Relaxed structures: Pa-3 PtP2(100) on I41/amd Mg2NF(001)

1 cell of PtP2(100) on 2 of Mg2NF(001), with [001] along [110]; the film is strained by +2.9% and +2.9% in the plane and −0.9% along its normal. The learned potential PET-MAD placed the film on the substrate, for up to three pairs of terminations. DFT then relaxed up to 6 Å on each side of the interface, with the rest of the substrate held and the rest of the film rigid, and the same atoms of each slab alone.

The interface (16 F, 32 Mg, 16 N, 32 P and 16 Pt atoms), relaxed in r2SCAN+rVV10:
112
Lattice="4.1561 4.1561 0 -4.1561 4.1561 0 0 0 53.76" pbc="T T F"
Mg 2.074 2.078 6.633
Mg 2.074 6.234 6.633
F -0.002 2.078 6.695
F -0.002 6.234 6.695
N -2.082 4.156 6.963
N 2.074 4.156 6.963
Mg -0.003 4.154 7.221
Mg 4.153 4.154 7.221
Mg -2.08 4.155 9.06
Mg 2.076 4.155 9.06
N -0.002 4.156 9.436
N 4.155 4.156 9.436
F 2.077 2.076 9.493
F 2.077 6.233 9.493
Mg -0.002 2.077 9.825
Mg -0.002 6.234 9.825
Mg 0 0 11.567
Mg 0 4.156 11.567
N 0 2.078 11.936
F -2.078 4.156 11.936
F 2.078 4.156 11.936
N 0 6.234 11.936
Mg -2.078 2.078 12.305
Mg 2.078 2.078 12.305
Mg 0 2.078 14.064
Mg 0 6.234 14.064
F 0 0 14.433
N -2.078 2.078 14.433
N 2.078 2.078 14.433
F 0 4.156 14.433
Mg -2.078 4.156 14.801
Mg 2.078 4.156 14.801
Mg -2.078 2.078 16.561
Mg 2.078 2.078 16.561
F 0 2.078 16.929
N -2.078 4.156 16.929
N 2.078 4.156 16.929
F 0 6.234 16.929
Mg 0 0 17.298
Mg 0 4.156 17.298
Mg -2.078 4.156 19.057
Mg 2.078 4.156 19.057
N 0 0 19.426
F -2.078 2.078 19.426
F 2.078 2.078 19.426
N 0 4.156 19.426
Mg 0 2.078 19.795
Mg 0 6.234 19.795
Mg 0.005 0.008 21.628
Mg 0.007 4.147 21.63
N -0.01 2.072 21.864
N -0.005 6.244 21.923
F 2.084 4.143 22.023
F -2.029 4.14 22.237
Mg 2.135 6.148 22.248
Mg 1.99 2.124 22.285
F -4.005 4.165 23.79
F 0.079 4.207 23.795
Mg -0.016 6.372 24.014
Mg -1.835 4.091 24.315
N -2.035 6.116 24.664
N 1.953 6.216 24.693
Mg -0.069 1.657 24.885
Mg 1.642 4.067 25.092
P -2.415 2.647 26.387
P -1.473 5.926 26.364
Pt -0.401 3.794 26.953
Pt -0.354 7.932 26.961
P 0.762 1.713 27.552
P 1.712 4.919 27.599
P -1.351 3.777 29.248
P -0.394 6.983 29.253
Pt 1.665 1.688 29.848
Pt 1.668 5.833 29.858
P 0.495 3.758 30.447
P -0.408 0.518 30.45
P -2.502 2.589 32.063
P -1.582 5.829 32.062
Pt 3.736 3.749 32.674
Pt -0.421 3.75 32.673
P 0.739 1.671 33.285
P 1.659 4.91 33.284
P -1.34 3.751 34.891
P -0.417 6.988 34.892
Pt 1.658 1.673 35.504
Pt 1.657 5.828 35.504
P -0.424 0.512 36.116
P 0.495 3.751 36.115
P -2.502 2.589 37.725
P -1.582 5.829 37.724
Pt 3.736 3.749 38.336
Pt -0.421 3.75 38.336
P 0.739 1.671 38.947
P 1.659 4.91 38.947
P -1.34 3.751 40.553
P -0.417 6.988 40.554
Pt 1.658 1.673 41.166
Pt 1.657 5.828 41.166
P -0.424 0.512 41.778
P 0.495 3.751 41.777
P -2.5 2.607 43.391
P -1.564 5.827 43.389
Pt 3.738 3.745 43.98
Pt -0.426 3.753 43.979
P 0.723 1.674 44.552
P 1.657 4.895 44.554
P -1.34 3.778 46.327
P -0.394 6.994 46.327
Pt 1.625 1.727 46.69
Pt 1.707 5.798 46.691
P -0.391 0.675 47.314
P 0.656 3.785 47.304

The strained slab of Pa-3 PtP2(100) alone (32 P and 16 Pt atoms), relaxed in r2SCAN+rVV10:
48
Lattice="4.1561 4.1561 0 -4.1561 4.1561 0 0 0 34.56" pbc="T T F"
P -2.357 2.782 6.871
P -1.32 5.902 6.872
Pt -0.35 3.829 7.532
Pt -0.274 7.908 7.532
P 0.854 1.724 7.896
P 1.778 4.957 7.896
P -1.323 3.708 9.608
P -0.393 6.935 9.608
Pt -2.476 5.799 10.196
Pt 1.697 5.781 10.197
P -0.394 0.482 10.799
P 0.536 3.706 10.799
P -2.481 2.54 12.422
P -1.561 5.78 12.421
Pt -0.4 3.701 13.033
Pt -0.4 7.856 13.033
P 0.76 1.622 13.644
P 1.68 4.861 13.644
P -1.319 3.702 15.25
P -0.396 6.939 15.252
Pt -2.477 5.78 15.863
Pt 1.678 5.778 15.863
P -0.403 0.462 16.475
P 0.516 3.702 16.475
P -2.481 2.54 18.084
P -1.561 5.78 18.083
Pt -0.4 3.701 18.695
Pt -0.4 7.856 18.696
P 0.76 1.622 19.306
P 1.68 4.861 19.306
P -1.319 3.702 20.912
P -0.396 6.939 20.914
Pt -2.477 5.78 21.525
Pt 1.678 5.778 21.525
P -0.403 0.462 22.137
P 0.516 3.702 22.137
P -1.543 5.778 23.749
P -2.479 2.558 23.75
Pt -0.405 3.704 24.339
Pt -0.398 7.852 24.339
P 0.744 1.625 24.912
P 1.678 4.846 24.914
P -1.319 3.729 26.686
P -0.373 6.945 26.687
Pt 1.646 1.678 27.05
Pt 1.728 5.749 27.051
P -0.37 0.626 27.674
P 0.677 3.736 27.664
